Relaxed structures from a DFT study of Ni on Si's site at the Frank partial of interstitial type in Si (Fd-3m)

They can include metastable forms and reference structures, such as a clean host or a free molecule. Learned potentials proposed many of the starting structures, and made any amorphous part.

The defect in the dipole's cell (NiSi623, charge -1, net moment 1 μB), relaxed in r2SCAN:
624
Lattice="20.0514 -20.3168 -0.0005 20.2121 20.3168 -0.0013 0 0 15.3992" pbc="T T T"
Si 25.355 -12.389 0.017
Si 18.647 -9.762 0.018
Si 14.115 -9.168 0.006
Si 20.896 -9.01 0.036
Si 14.137 -6.774 0.042
Si 25.567 6.786 0.036
Si 18.797 9.019 0.034
Si 25.58 9.179 0
Si 21.046 9.77 0.014
Si 14.33 12.399 0.02
Si 25.373 -10.046 0.051
Si 27.657 -9.515 0.091
Si 27.658 -7.134 0.103
Si 20.928 -6.659 0.071
Si 29.917 -6.544 0.11
Si 23.206 -5.967 0.088
Si 16.372 -5.899 0.064
Si 23.26 -3.593 0.121
Si 16.39 -3.518 0.112
Si 25.543 -2.878 0.148
Si 11.802 -2.813 0.118
Si 18.671 -2.738 0.118
Si 21.048 2.749 0.116
Si 27.87 2.783 0.078
Si 23.328 3.526 0.106
Si 16.456 3.602 0.131
Si 23.333 5.908 0.058
Si 16.496 5.978 0.092
Si 9.775 6.563 0.125
Si 18.776 6.667 0.071
Si 12.04 7.145 0.111
Si 12.034 9.527 0.093
Si 14.32 10.056 0.053
Si 29.91 -4.146 0.186
Si 25.509 -0.458 0.205
Si 18.727 -0.365 0.182
Si 21.008 0.376 0.178
Si 14.168 2.894 0.16
Si 9.756 4.165 0.172
Si 14.18 0.472 0.273
Si 11.917 -0.295 0.424
Si 27.75 0.256 0.445
Si 8.296 -1.337 1.474
Si 6.008 -1.135 1.603
Si 31.133 1.229 1.58
Si 33.642 -1.128 1.729
Si 5.947 1.127 1.659
Si 33.48 1.126 1.684
Si 3.835 1.957 1.746
Si 37.788 1.975 1.75
Si 22.077 18.35 1.74
Si 19.727 -19.147 1.762
Si 17.551 -15.999 1.848
Si 6.384 -4.766 1.842
Si 8.503 -3.633 1.84
Si 35.776 -1.936 1.775
Si 31.137 3.58 1.847
Si 22.125 16.008 1.838
Si 19.928 19.158 1.763
Si 24.113 -16.06 1.872
Si 19.746 -15.203 1.862
Si 13.062 -13.232 1.875
Si 26.44 -13.249 1.941
Si 19.752 -12.87 1.901
Si 15.248 -12.245 1.894
Si 21.988 -12.138 1.919
Si 15.269 -9.883 1.927
Si 10.809 -9.575 1.894
Si 17.499 -9.022 1.946
Si 10.857 -7.195 1.889
Si 33.316 -4.733 1.9
Si 35.607 -4.244 1.875
Si 6.358 4.742 1.898
Si 33.266 4.749 1.85
Si 28.841 7.21 1.887
Si 22.195 9.03 1.941
Si 28.887 9.59 1.89
Si 24.423 9.889 1.921
Si 17.701 12.154 1.918
Si 24.43 12.247 1.886
Si 19.935 12.884 1.897
Si 26.613 13.225 1.867
Si 13.242 13.258 1.943
Si 19.93 15.216 1.858
Si 28.738 -10.437 2.02
Si 22.019 -9.8 1.956
Si 24.296 -9.164 1.977
Si 30.989 -7.484 2.026
Si 24.336 -6.795 2.005
Si 17.524 -6.658 1.984
Si 26.619 -6.156 2.023
Si 12.98 -6.032 1.97
Si 19.788 -5.88 1.999
Si 26.729 -3.736 2.04
Si 12.972 -3.595 2.033
Si 19.829 -3.515 2.038
Si 22.121 -2.784 2.05
Si 15.234 -2.736 2.044
Si 24.496 2.74 2.033
Si 19.892 3.527 2.037
Si 26.758 3.597 2.016
Si 19.92 5.891 1.998
Si 26.726 6.037 1.961
Si 13.107 6.208 2.039
Si 22.182 6.667 1.978
Si 15.388 6.826 2.014
Si 8.692 7.5 2.034
Si 15.407 9.19 1.98
Si 17.683 9.818 1.956
Si 10.952 10.452 2.02
Si 28.976 -2.901 2.063
Si 22.167 -0.407 2.111
Si 24.45 0.34 2.144
Si 17.583 0.421 2.114
Si 17.603 2.797 2.058
Si 10.791 3.157 2.132
Si 13.071 3.8 2.076
Ni 29.043 -0.491 2.209
Si 15.313 -0.34 2.17
Si 10.876 0.719 2.425
Si 8.823 -0.066 3.337
Si 5.028 -1.925 3.549
Si 30.738 0.015 3.575
Si 7.147 1.598 3.579
Si 34.599 1.924 3.565
Si 20.744 -18.343 3.69
Si 32.488 -1.607 3.682
Si 2.872 -1.157 3.654
Si 36.821 -1.145 3.679
Si 2.832 1.156 3.67
Si 36.766 1.169 3.654
Si 18.91 18.355 3.689
Si 20.825 -16 3.781
Si 23.042 -15.261 3.8
Si 16.449 -15.235 3.775
Si 16.424 -12.911 3.813
Si 23.077 -12.947 3.84
Si 18.638 -12.099 3.828
Si 11.957 -10.231 3.82
Si 9.708 -6.54 3.804
Si 5.179 -4.214 3.757
Si 9.728 -4.149 3.788
Si 32.233 -3.9 3.835
Si 7.441 3.883 3.819
Si 29.974 4.184 3.801
Si 34.49 4.219 3.762
Si 29.992 6.568 3.807
Si 32.123 7.722 3.804
Si 25.581 9.179 3.848
Si 27.741 10.249 3.816
Si 21.048 12.111 3.825
Si 27.785 12.614 3.796
Si 23.261 12.921 3.807
Si 16.609 12.959 3.84
Si 23.222 15.243 3.768
Si 16.635 15.273 3.799
Si 18.851 16.012 3.778
Si 25.356 -12.387 3.866
Si 25.376 -10.042 3.899
Si 18.653 -9.757 3.866
Si 27.659 -9.509 3.94
Si 14.118 -9.165 3.855
Si 20.903 -9.003 3.883
Si 27.66 -7.124 3.945
Si 14.139 -6.772 3.891
Si 20.94 -6.65 3.918
Si 23.222 -5.956 3.932
Si 16.374 -5.898 3.913
Si 29.906 -4.106 3.935
Si 23.334 3.526 3.946
Si 23.335 5.908 3.905
Si 16.496 5.979 3.941
Si 18.776 6.668 3.919
Si 25.569 6.785 3.882
Si 18.797 9.019 3.883
Si 12.033 9.529 3.942
Si 21.046 9.77 3.863
Si 14.319 10.056 3.903
Si 14.33 12.4 3.868
Si 29.913 -6.516 3.954
Si 23.291 -3.578 3.961
Si 16.392 -3.517 3.961
Si 25.593 -2.878 3.964
Si 11.802 -2.813 3.968
Si 18.673 -2.737 3.966
Si 25.738 -0.466 4.022
Si 18.731 -0.365 4.029
Si 21.014 0.375 4.02
Si 21.053 2.748 3.962
Si 27.942 2.842 3.962
Si 14.167 2.894 4.01
Si 16.456 3.603 3.979
Si 9.755 4.166 4.022
Si 9.774 6.563 3.974
Si 12.039 7.146 3.961
Si 28.112 0.323 4.118
Si 14.179 0.472 4.122
Si 11.916 -0.295 4.274
Si 8.293 -1.337 5.325
Si 31.435 1.373 5.408
Si 6.005 -1.134 5.452
Si 5.944 1.127 5.509
Si 33.707 1.144 5.511
Si 19.723 -19.146 5.608
Si 35.847 -1.953 5.614
Si 33.741 -1.118 5.564
Si 3.833 1.957 5.595
Si 37.783 1.977 5.592
Si 22.075 18.352 5.588
Si 19.925 19.159 5.61
Si 24.112 -16.06 5.722
Si 17.549 -15.997 5.695
Si 19.745 -15.204 5.71
Si 13.083 -13.205 5.726
Si 19.75 -12.872 5.749
Si 15.265 -12.229 5.744
Si 10.81 -9.573 5.744
Si 10.857 -7.194 5.739
Si 6.384 -4.765 5.691
Si 35.621 -4.252 5.726
Si 8.503 -3.633 5.69
Si 31.193 3.669 5.709
Si 6.357 4.742 5.747
Si 33.31 4.787 5.705
Si 28.841 7.216 5.741
Si 28.887 9.595 5.742
Si 24.43 12.247 5.735
Si 19.936 12.884 5.746
Si 26.613 13.225 5.716
Si 19.931 15.216 5.706
Si 22.125 16.01 5.687
Si 26.44 -13.248 5.79
Si 21.986 -12.141 5.768
Si 15.277 -9.872 5.777
Si 22.014 -9.805 5.805
Si 24.29 -9.174 5.826
Si 17.506 -9.014 5.795
Si 17.53 -6.651 5.832
Si 12.98 -6.032 5.819
Si 19.795 -5.875 5.846
Si 33.327 -4.741 5.756
Si 19.92 5.891 5.846
Si 26.723 6.051 5.814
Si 22.183 6.667 5.825
Si 22.196 9.03 5.79
Si 15.407 9.189 5.829
Si 17.683 9.818 5.805
Si 24.423 9.889 5.77
Si 17.701 12.154 5.767
Si 13.249 13.253 5.797
Si 28.739 -10.434 5.868
Si 30.992 -7.476 5.864
Si 24.32 -6.809 5.856
Si 26.6 -6.188 5.877
Si 26.653 -3.778 5.902
Si 12.972 -3.595 5.882
Si 19.838 -3.51 5.882
Si 28.93 -3.124 5.946
Si 22.135 -2.781 5.887
Si 15.234 -2.736 5.892
Si 22.212 -0.405 5.921
Si 24.521 0.345 5.931
Si 24.5 2.745 5.872
Si 17.603 2.797 5.905
Si 19.893 3.527 5.882
Si 26.749 3.616 5.868
Si 13.07 3.8 5.925
Si 13.106 6.208 5.888
Si 15.387 6.826 5.863
Si 8.692 7.502 5.884
Si 10.952 10.457 5.867
Si 15.313 -0.341 6.018
Si 17.583 0.42 5.958
Si 10.79 3.157 5.981
Si 28.835 -0.673 6.262
Si 10.873 0.718 6.275
Si 8.818 -0.066 7.188
Si 30.87 0.074 7.244
Si 5.025 -1.924 7.399
Si 7.141 1.597 7.431
Si 20.739 -18.344 7.54
Si 32.545 -1.586 7.482
Si 2.869 -1.157 7.505
Si 36.839 -1.145 7.539
Si 2.828 1.156 7.519
Si 36.812 1.169 7.527
Si 34.664 1.943 7.452
Si 18.925 18.353 7.546
Si 20.822 -16.001 7.631
Si 23.04 -15.263 7.649
Si 16.464 -15.227 7.63
Si 5.178 -4.214 7.607
Si 9.727 -4.148 7.638
Si 34.51 4.234 7.623
Si 27.784 12.617 7.646
Si 23.222 15.244 7.617
Si 18.857 16.01 7.63
Si 16.431 -12.905 7.665
Si 23.075 -12.948 7.69
Si 25.355 -12.389 7.715
Si 18.643 -12.097 7.679
Si 11.957 -10.232 7.671
Si 25.373 -10.045 7.749
Si 18.652 -9.756 7.717
Si 14.118 -9.164 7.705
Si 20.901 -9.006 7.734
Si 14.139 -6.772 7.741
Si 9.708 -6.539 7.654
Si 32.25 -3.875 7.676
Si 7.44 3.882 7.669
Si 29.965 4.173 7.652
Si 29.986 6.562 7.66
Si 25.565 6.791 7.734
Si 32.122 7.721 7.654
Si 18.797 9.019 7.732
Si 25.579 9.184 7.699
Si 21.046 9.771 7.711
Si 27.74 10.252 7.668
Si 21.048 12.112 7.674
Si 14.333 12.395 7.72
Si 23.26 12.922 7.656
Si 16.612 12.956 7.692
Si 16.641 15.27 7.653
Si 27.658 -9.514 7.791
Si 27.657 -7.132 7.8
Si 20.931 -6.654 7.769
Si 29.92 -6.547 7.812
Si 23.211 -5.965 7.784
Si 16.375 -5.897 7.761
Si 29.935 -4.148 7.847
Si 23.262 -3.588 7.818
Si 16.394 -3.516 7.808
Si 25.55 -2.88 7.837
Si 11.802 -2.813 7.817
Si 18.677 -2.737 7.81
Si 21.034 0.375 7.844
Si 21.051 2.748 7.807
Si 27.898 2.832 7.813
Si 23.331 3.524 7.791
Si 16.455 3.602 7.827
Si 23.334 5.908 7.752
Si 16.496 5.978 7.79
Si 9.774 6.563 7.824
Si 18.775 6.668 7.767
Si 12.038 7.146 7.809
Si 12.034 9.529 7.789
Si 14.32 10.053 7.754
Si 25.548 -0.455 7.943
Si 18.744 -0.365 7.863
Si 14.167 2.894 7.858
Si 9.754 4.165 7.872
Si 14.177 0.472 7.969
Si 11.915 -0.295 8.122
Si 27.801 0.315 8.116
Si 8.29 -1.337 9.175
Si 31.388 1.349 9.218
Si 6.001 -1.135 9.304
Si 33.673 1.148 9.346
Si 33.737 -1.113 9.41
Si 5.937 1.127 9.362
Si 22.079 18.35 9.443
Si 19.739 -19.147 9.471
Si 6.383 -4.764 9.542
Si 8.502 -3.632 9.54
Si 35.843 -1.948 9.465
Si 3.823 1.955 9.45
Si 37.806 1.979 9.464
Si 22.127 16.008 9.538
Si 19.932 19.158 9.468
Si 24.11 -16.062 9.572
Si 17.555 -15.995 9.55
Si 19.75 -15.204 9.563
Si 26.438 -13.251 9.64
Si 13.079 -13.208 9.576
Si 19.752 -12.872 9.601
Si 15.262 -12.232 9.594
Si 21.986 -12.143 9.619
Si 15.274 -9.874 9.627
Si 10.81 -9.574 9.595
Si 17.502 -9.018 9.645
Si 10.858 -7.194 9.588
Si 33.328 -4.734 9.603
Si 35.622 -4.249 9.576
Si 31.186 3.65 9.553
Si 6.355 4.74 9.597
Si 33.303 4.783 9.555
Si 28.838 7.215 9.593
Si 22.194 9.031 9.638
Si 28.886 9.593 9.593
Si 24.42 9.894 9.619
Si 17.704 12.152 9.619
Si 24.428 12.25 9.585
Si 19.937 12.883 9.597
Si 26.612 13.226 9.567
Si 13.25 13.257 9.644
Si 19.933 15.215 9.559
Si 28.738 -10.438 9.72
Si 22.011 -9.807 9.656
Si 24.286 -9.179 9.677
Si 30.997 -7.489 9.725
Si 24.312 -6.815 9.708
Si 17.523 -6.655 9.683
Si 26.592 -6.197 9.729
Si 12.981 -6.032 9.669
Si 19.786 -5.88 9.697
Si 12.973 -3.595 9.731
Si 19.823 -3.516 9.734
Si 22.111 -2.786 9.745
Si 15.236 -2.736 9.74
Si 24.471 2.749 9.73
Si 19.89 3.526 9.729
Si 26.729 3.614 9.723
Si 19.918 5.891 9.694
Si 26.717 6.051 9.664
Si 13.107 6.208 9.737
Si 22.18 6.667 9.673
Si 15.389 6.823 9.713
Si 8.691 7.498 9.734
Si 15.409 9.186 9.679
Si 17.684 9.817 9.656
Si 10.953 10.448 9.719
Si 26.629 -3.789 9.759
Si 28.907 -3.147 9.813
Si 22.134 -0.409 9.796
Si 17.587 0.42 9.798
Si 24.396 0.352 9.833
Si 17.601 2.797 9.752
Si 10.791 3.156 9.831
Si 13.071 3.8 9.774
Si 15.316 -0.341 9.861
Si 28.816 -0.708 10.109
Si 10.876 0.717 10.124
Si 8.822 -0.066 11.036
Si 30.847 0.074 11.076
Si 5.023 -1.924 11.253
Si 32.525 -1.587 11.32
Si 7.145 1.597 11.277
Si 34.631 1.935 11.299
Si 20.733 -18.345 11.409
Si 2.866 -1.158 11.362
Si 36.832 -1.144 11.392
Si 2.824 1.156 11.381
Si 36.787 1.169 11.375
Si 18.918 18.355 11.399
Si 20.822 -16.002 11.485
Si 23.04 -15.264 11.501
Si 16.457 -15.231 11.48
Si 16.426 -12.909 11.516
Si 23.074 -12.95 11.542
Si 18.639 -12.1 11.53
Si 11.955 -10.235 11.521
Si 9.709 -6.539 11.503
Si 5.178 -4.213 11.459
Si 9.729 -4.148 11.487
Si 32.243 -3.878 11.523
Si 7.441 3.882 11.518
Si 29.959 4.161 11.496
Si 34.501 4.228 11.474
Si 29.986 6.552 11.507
Si 32.119 7.717 11.503
Si 25.577 9.186 11.547
Si 27.74 10.251 11.518
Si 21.048 12.111 11.526
Si 27.784 12.616 11.496
Si 23.26 12.922 11.509
Si 16.613 12.957 11.541
Si 23.222 15.244 11.47
Si 16.64 15.271 11.503
Si 18.855 16.011 11.48
Si 25.354 -12.392 11.566
Si 25.371 -10.048 11.6
Si 18.648 -9.759 11.567
Si 27.656 -9.518 11.641
Si 14.116 -9.167 11.555
Si 20.897 -9.01 11.584
Si 14.137 -6.774 11.591
Si 20.925 -6.658 11.62
Si 23.204 -5.97 11.636
Si 16.372 -5.9 11.612
Si 23.312 3.533 11.647
Si 23.327 5.914 11.603
Si 16.497 5.977 11.641
Si 18.777 6.666 11.619
Si 25.559 6.795 11.582
Si 18.798 9.018 11.584
Si 12.036 9.525 11.641
Si 21.046 9.769 11.563
Si 14.321 10.053 11.602
Si 14.334 12.396 11.568
Si 27.653 -7.136 11.653
Si 29.917 -6.555 11.665
Si 29.929 -4.158 11.71
Si 23.249 -3.593 11.67
Si 16.388 -3.519 11.66
Si 25.533 -2.886 11.693
Si 11.804 -2.813 11.667
Si 18.667 -2.739 11.665
Si 18.712 -0.366 11.722
Si 20.983 0.377 11.712
Si 21.037 2.75 11.66
Si 27.885 2.823 11.657
Si 14.169 2.894 11.708
Si 16.457 3.601 11.678
Si 9.755 4.164 11.721
Si 9.775 6.562 11.674
Si 12.04 7.143 11.659
Si 25.512 -0.462 11.786
Si 14.184 0.472 11.819
Si 27.767 0.298 11.946
Si 11.92 -0.295 11.971
Si 8.296 -1.337 13.024
Si 31.347 1.332 13.082
Si 6.008 -1.134 13.153
Si 5.948 1.127 13.21
Si 33.635 1.143 13.199
Si 19.704 -19.146 13.331
Si 35.822 -1.945 13.315
Si 33.709 -1.118 13.26
Si 3.837 1.956 13.298
Si 37.757 1.972 13.33
Si 22.068 18.352 13.298
Si 19.917 19.159 13.326
Si 24.113 -16.06 13.423
Si 17.545 -16.001 13.402
Si 19.743 -15.208 13.414
Si 13.075 -13.215 13.426
Si 15.257 -12.236 13.444
Si 10.808 -9.576 13.444
Si 10.857 -7.196 13.439
Si 6.384 -4.765 13.392
Si 33.325 -4.738 13.45
Si 35.617 -4.248 13.424
Si 8.504 -3.633 13.39
Si 31.173 3.638 13.403
Si 6.358 4.741 13.447
Si 33.292 4.774 13.406
Si 28.838 7.208 13.441
Si 28.887 9.588 13.441
Si 24.429 12.248 13.437
Si 19.936 12.884 13.448
Si 26.613 13.226 13.417
Si 19.93 15.216 13.41
Si 22.124 16.01 13.39
Si 26.44 -13.25 13.49
Si 19.746 -12.876 13.452
Si 21.982 -12.146 13.469
Si 15.272 -9.878 13.478
Si 22.008 -9.811 13.507
Si 24.283 -9.182 13.527
Si 17.5 -9.02 13.496
Si 17.522 -6.657 13.534
Si 12.98 -6.033 13.52
Si 19.784 -5.882 13.549
Si 19.918 5.891 13.548
Si 26.713 6.05 13.506
Si 22.181 6.667 13.529
Si 22.195 9.03 13.491
Si 15.408 9.188 13.53
Si 17.684 9.818 13.506
Si 24.422 9.89 13.472
Si 17.701 12.154 13.47
Si 13.248 13.254 13.49
Si 28.739 -10.438 13.57
Si 30.996 -7.492 13.577
Si 24.308 -6.82 13.558
Si 26.586 -6.201 13.581
Si 26.622 -3.796 13.61
Si 12.972 -3.595 13.582
Si 19.821 -3.518 13.586
Si 22.108 -2.787 13.6
Si 15.234 -2.737 13.593
Si 22.119 -0.41 13.641
Si 24.465 2.75 13.574
Si 17.601 2.797 13.607
Si 19.89 3.527 13.587
Si 26.72 3.617 13.567
Si 13.072 3.799 13.624
Si 13.107 6.208 13.588
Si 15.389 6.825 13.563
Si 8.692 7.499 13.583
Si 10.954 10.446 13.568
Si 28.897 -3.154 13.668
Si 15.312 -0.341 13.719
Si 17.581 0.42 13.663
Si 24.374 0.353 13.677
Si 10.792 3.156 13.681
Si 28.74 -0.722 13.945
Si 10.879 0.718 13.973
Si 8.825 -0.067 14.886
Si 30.772 0.015 14.92
Si 5.029 -1.925 15.1
Si 7.15 1.597 15.128
Si 20.745 -18.344 15.244
Si 32.491 -1.605 15.168
Si 2.873 -1.157 15.206
Si 2.833 1.155 15.221
Si 36.722 1.167 15.246
Si 34.54 1.912 15.191
Si 20.824 -16.001 15.333
Si 16.446 -15.24 15.331
Si 5.179 -4.214 15.307
Si 9.728 -4.149 15.338
Si 36.798 -1.146 15.251
Si 29.936 4.144 15.341
Si 34.486 4.214 15.327
Si 27.785 12.614 15.345
Si 23.222 15.243 15.318
Si 18.849 16.013 15.331
Si 18.894 18.357 15.254
Si 23.041 -15.262 15.35
Si 16.419 -12.916 15.366
Si 23.075 -12.948 15.391
Si 18.634 -12.104 15.38
Si 11.955 -10.237 15.37
Si 9.708 -6.54 15.353
Si 32.224 -3.896 15.365
Si 7.442 3.883 15.368
Si 29.986 6.542 15.355
Si 32.114 7.713 15.351
Si 27.74 10.25 15.366
Si 21.048 12.111 15.375
Si 23.261 12.922 15.358
Si 16.608 12.96 15.392
Si 16.634 15.275 15.354
